Relaxed structures from a DFT study of the aqueous equilibrium [Fe(C6H5O7)(H2O)3] ⇌ [Fe(C6H5O7)(OH)(H2O)2]⁻ + H⁺; ligand, in any protonation state: citrate

They can include metastable forms and fragments. Learned potentials proposed many of the starting structures.

A dissolved species (6 C, 1 Fe, 8 H and 9 O atoms, charge -1, sextet), relaxed in B3LYP-D4 in a continuum of water:
24
pbc="F F F"
Fe 0.952 0.711 1.359
O 0.951 -0.44 -0.192
C -0.333 -0.376 -0.784
C -0.477 0.931 -1.59
C -0.14 2.254 -0.899
O 0.507 2.255 0.228
O -0.464 3.308 -1.457
C -0.527 -1.582 -1.721
C -0.249 -2.929 -1.083
O -0.836 -3.953 -1.402
O 0.713 -2.958 -0.17
C -1.389 -0.396 0.367
O -0.922 -0.035 1.518
O -2.562 -0.708 0.158
H -1.494 1.016 -2
H 0.207 0.866 -2.452
H 0.187 -1.481 -2.556
H -1.537 -1.592 -2.148
O 2.683 0.485 1.978
O 0.383 1.687 3.202
H 1.036 -2.005 -0.024
H 2.856 0.492 2.932
H -0.515 2.056 3.22
H 0.971 2.394 3.515

A dissolved species (6 C, 1 Fe, 12 H and 11 O atoms, charge -1, sextet), relaxed in B3LYP-D4 in a continuum of water:
30
pbc="F F F"
Fe 1.442 -0.462 -1.073
O -0.53 -0.029 -0.397
C -0.877 0.913 0.635
C -2.165 0.395 1.31
C -2.076 -1.069 1.769
O -1.474 -1.881 0.973
O -2.607 -1.409 2.841
C 0.25 1.021 1.69
C 1.59 1.512 1.169
O 2.124 0.852 0.184
O 2.157 2.48 1.684
C -1.116 2.311 -0.006
O -0.708 2.505 -1.19
O -1.675 3.168 0.711
H -2.426 1.034 2.16
H -2.991 0.448 0.581
H -0.082 1.689 2.493
H 0.415 0.021 2.123
O 3.041 -1.101 -1.758
O 1.041 1.085 -2.425
O 1.292 -2.005 0.431
O 0.32 -1.748 -2.406
H 0.692 0.783 -3.279
H 0.581 -2.683 -2.38
H 3.039 -1.791 -2.439
H 1.622 -2.875 0.153
H -0.921 -0.91 -0.052
H 0.304 1.638 -1.982
H 0.384 -2.15 0.782
H -0.646 -1.741 -2.3

A dissolved species (6 C, 1 Fe, 10 H and 10 O atoms, charge -1, sextet), relaxed in B3LYP-D4 in a continuum of water:
27
pbc="F F F"
Fe 0.804 1.1 0.186
O -0.63 0.041 0.736
C -0.733 -1.109 -0.075
C 0.311 -2.147 0.403
C 1.767 -1.693 0.519
O 2.639 -2.557 0.699
O 2.063 -0.433 0.458
C -2.139 -1.699 0.021
C -3.28 -0.762 -0.403
O -4.439 -1.076 -0.005
O -3.015 0.232 -1.133
C -0.373 -0.713 -1.539
O 0.286 0.397 -1.641
O -0.634 -1.452 -2.491
H 0.288 -3.039 -0.24
H 0.016 -2.478 1.413
H -2.314 -2.026 1.057
H -2.203 -2.603 -0.606
O 1.429 1.942 2.03
O 2.361 2.231 -0.793
O -0.368 2.879 0.015
H 1.513 2.908 2.081
H 2.244 1.577 2.415
H 3.263 2.033 -0.489
H 2.383 2.123 -1.759
H 0.015 3.605 -0.505
H -1.251 2.718 -0.358

A dissolved species with 12 outer waters (6 C, 1 Fe, 34 H and 22 O atoms, charge -1, sextet), relaxed in B3LYP-D4 in a continuum of water:
63
pbc="F F F"
Fe -0.841 -0.611 -0.267
O 0.424 -0.408 -1.752
C 1.294 0.688 -1.557
C 0.575 2.015 -1.875
C -0.695 2.316 -1.086
O -1.381 1.371 -0.578
O -1.056 3.516 -0.991
C 2.522 0.531 -2.468
C 3.254 -0.789 -2.313
O 4.458 -0.907 -2.486
O 2.511 -1.847 -2.012
C 1.701 0.684 -0.058
O 0.814 0.177 0.722
O 2.785 1.143 0.326
H 1.269 2.859 -1.759
H 0.278 1.984 -2.937
H 3.237 1.348 -2.317
H 2.178 0.577 -3.515
O -0.475 -2.481 0.031
O -2.505 -1.069 -1.502
O -2.028 -0.474 1.424
H -0.989 -2.875 0.757
H -2.339 -1.953 -1.905
H -1.965 -1.245 2.053
H 1.557 -1.537 -1.881
H -2.108 0.37 1.943
H -2.611 -0.45 -2.275
O 1.766 -0.509 4.44
H 1.235 0.256 4.089
H 2.071 -0.247 5.322
O -2.531 0.418 -3.75
H -3.287 0.273 -4.337
H -1.819 -0.188 -4.08
O -1.351 -3.436 -2.337
H -0.936 -3.269 -1.448
H -1.756 -4.314 -2.286
O -1.747 -2.734 2.779
H -2.397 -3.045 3.426
H -0.853 -2.832 3.212
O 1.964 -3.008 1.238
H 2.477 -2.197 1.454
H 1.162 -2.715 0.742
O 0.511 1.475 3.129
H -0.457 1.644 3.141
H 0.656 1.029 2.263
O 0.75 -2.995 3.732
H 1.071 -2.128 4.068
H 1.208 -3.094 2.861
O -2.736 3.921 1.119
H -3.65 3.895 0.8
H -2.179 3.775 0.311
O 0.381 5.595 -2.066
H -0.217 6.355 -2.015
H -0.136 4.843 -1.687
O -2.225 1.841 2.781
H -2.863 1.873 3.51
H -2.444 2.611 2.188
O -0.453 -1.32 -4.141
H -0.801 -2.159 -3.784
H -0.053 -0.904 -3.336
O 3.494 -0.859 2.229
H 2.969 -0.706 3.044
H 3.314 -0.077 1.667

A dissolved species with 12 outer waters (6 C, 1 Fe, 34 H and 22 O atoms, charge -1, sextet), relaxed in B3LYP-D4 in a continuum of water:
63
pbc="F F F"
Fe -0.424 -0.233 0.521
O 0.344 -0.086 -1.267
C 1.623 0.519 -1.234
C 1.494 2.051 -1.141
C 0.66 2.582 0.019
O -0.059 1.784 0.698
O 0.686 3.812 0.269
C 2.391 0.141 -2.515
C 2.451 -1.347 -2.796
O 3.395 -1.874 -3.373
O 1.408 -2.067 -2.424
C 2.366 -0.016 0.031
O 1.587 -0.509 0.933
O 3.593 0.062 0.131
H 2.489 2.517 -1.099
H 1.013 2.411 -2.066
H 3.412 0.539 -2.498
H 1.868 0.596 -3.372
O -1.019 -2.045 0.315
O -2.406 0.538 0.307
O -0.653 -0.128 2.637
H -1.717 -2.313 0.932
H -3.147 -0.112 0.14
H -0.642 -0.998 3.134
H 0.762 -1.456 -1.934
H -1.447 0.396 2.892
H -2.636 1.068 1.113
O -2.667 2.283 -1.856
H -2.594 1.722 -1.051
H -3.615 2.458 -1.953
O -1.443 0.2 -3.287
H -1.982 0.949 -2.951
H -0.709 0.154 -2.628
O -4.332 -1.138 -0.455
H -3.738 -1.595 -1.108
H -4.598 -1.827 0.172
O 1.105 1.787 3.744
H 0.576 1.044 3.38
H 1.18 1.601 4.692
O 2.157 5.536 -1.27
H 2.012 6.406 -0.87
H 1.629 4.912 -0.713
O -0.307 -2.437 3.87
H 0.521 -2.668 3.367
H -0.947 -3.127 3.635
O -2.393 -2.159 -2.072
H -1.812 -2.168 -1.271
H -2.115 -1.352 -2.564
O 0.725 -4.091 0.219
H 0.055 -3.354 0.213
H 0.218 -4.893 0.416
O 3.265 -4.648 -3.764
H 3.277 -3.676 -3.617
H 2.432 -4.94 -3.363
O -0.634 3.806 2.869
H -0.28 3.91 1.959
H 0.003 3.177 3.28
O 1.934 -2.845 2.383
H 1.588 -3.418 1.659
H 1.959 -1.959 1.959
O -2.564 1.84 2.677
H -1.949 2.618 2.743
H -3.348 2.061 3.201

A dissolved species with 12 outer waters (6 C, 1 Fe, 34 H and 22 O atoms, charge -1, sextet), relaxed in B3LYP-D4 in a continuum of water:
63
pbc="F F F"
Fe 0.289 -1.008 -1.069
O -0.723 -0.112 0.614
C -0.602 1.318 0.51
C -1.687 1.815 -0.453
C -1.761 1.129 -1.81
O -0.936 0.2 -2.106
O -2.645 1.49 -2.617
C -0.793 1.942 1.901
C 0.181 1.406 2.944
O 0.618 2.17 3.837
O 0.494 0.171 2.859
C 0.813 1.636 -0.056
O 1.417 0.647 -0.613
O 1.283 2.774 0.03
H -2.669 1.686 0.028
H -1.562 2.895 -0.625
H -0.725 3.032 1.837
H -1.809 1.691 2.248
O -1.152 -2.457 -1.017
O 1.356 -2.169 0.318
O 1.305 -1.56 -2.566
H -1.413 -2.767 -0.1
H 1.814 -2.901 -0.149
H 2.002 -0.918 -2.825
H -0.264 -0.335 1.476
H -0.976 -3.263 -1.585
H 2.015 -1.706 0.911
O 2.079 -3.978 -1.707
H 1.953 -3.109 -2.174
H 2.949 -4.307 -1.978
O -0.463 -2.329 -4.524
H -1.233 -1.717 -4.502
H 0.188 -1.948 -3.886
O -4.402 3.522 -1.988
H -3.763 2.806 -2.219
H -4.56 3.988 -2.823
O -0.572 -4.433 -2.705
H -0.586 -3.798 -3.461
H 0.375 -4.507 -2.465
O -2.719 -0.603 -4.543
H -2.883 -0.214 -5.416
H -2.679 0.164 -3.926
O -0.258 -2.435 3.491
H -0.004 -1.495 3.376
H 0.577 -2.923 3.422
O 0.412 5.294 0.951
H 0.336 5.182 1.925
H 0.664 4.403 0.628
O 2.893 -0.796 2.004
H 3.323 -1.328 2.69
H 2.12 -0.374 2.448
O 3.104 0.63 -2.811
H 4.022 0.442 -2.567
H 2.649 0.818 -1.961
O -1.92 -3.156 1.422
H -1.298 -2.909 2.153
H -2.077 -4.106 1.533
O 2.4 0.982 5.576
H 1.752 1.381 4.946
H 2.308 0.027 5.439
O 0.186 4.864 3.724
H 0.338 3.887 3.787
H 0.918 5.263 4.218

A dissolved species with 12 outer waters (6 C, 1 Fe, 34 H and 22 O atoms, charge -1, sextet), relaxed in B3LYP-D4 in a continuum of water:
63
pbc="F F F"
Fe 0.059 -0.835 -1.406
O -0.963 0.061 0.278
C -0.762 1.483 0.215
C -1.771 2.057 -0.783
C -1.816 1.446 -2.18
O -1.138 0.39 -2.451
O -2.543 1.993 -3.031
C -0.972 2.091 1.61
C -0.042 1.493 2.661
O 0.464 2.229 3.539
O 0.175 0.235 2.585
C 0.688 1.746 -0.286
O 1.226 0.77 -0.938
O 1.238 2.825 -0.072
H -2.781 1.937 -0.359
H -1.605 3.138 -0.891
H -0.853 3.179 1.568
H -2.007 1.876 1.923
O -1.47 -2.268 -1.364
O 1.073 -1.963 -0.008
O 1.018 -1.548 -2.867
H -1.61 -2.676 -0.456
H 1.029 -2.951 -0.023
H 1.978 -1.698 -2.677
H -0.542 -0.212 1.142
H -1.206 -3.02 -1.942
H 1.631 -1.652 0.75
O -1.683 -3.553 0.946
H -0.875 -4.07 0.761
H -1.479 -3.018 1.752
O 3.812 0.026 -0.287
H 2.971 0.426 -0.6
H 3.557 -0.341 0.583
O -1.237 -2.071 3.232
H -0.742 -1.236 3.086
H -0.719 -2.557 3.892
O 2.515 -0.972 2.044
H 2.756 -1.616 2.727
H 1.739 -0.474 2.403
O 3.693 -1.938 -2.222
H 3.801 -1.288 -1.482
H 3.756 -2.808 -1.8
O 0.041 4.947 3.588
H 0.606 5.265 4.307
H 0.19 3.971 3.565
O 2.674 1.134 4.8
H 1.866 1.498 4.366
H 3.029 0.508 4.15
O -0.003 -4.05 -2.864
H -0.138 -4.499 -3.712
H 0.464 -3.195 -3.056
O -4.039 4.181 -2.39
H -3.504 3.377 -2.617
H -4.952 3.947 -2.615
O 0.675 -4.611 -0.259
H 0.489 -4.609 -1.227
H 1.375 -5.266 -0.117
O 0.65 -0.418 -5.305
H 1.286 -0.856 -5.89
H 0.801 -0.833 -4.417
O -3.745 4.755 0.31
H -3.869 4.556 -0.649
H -4.26 5.561 0.46
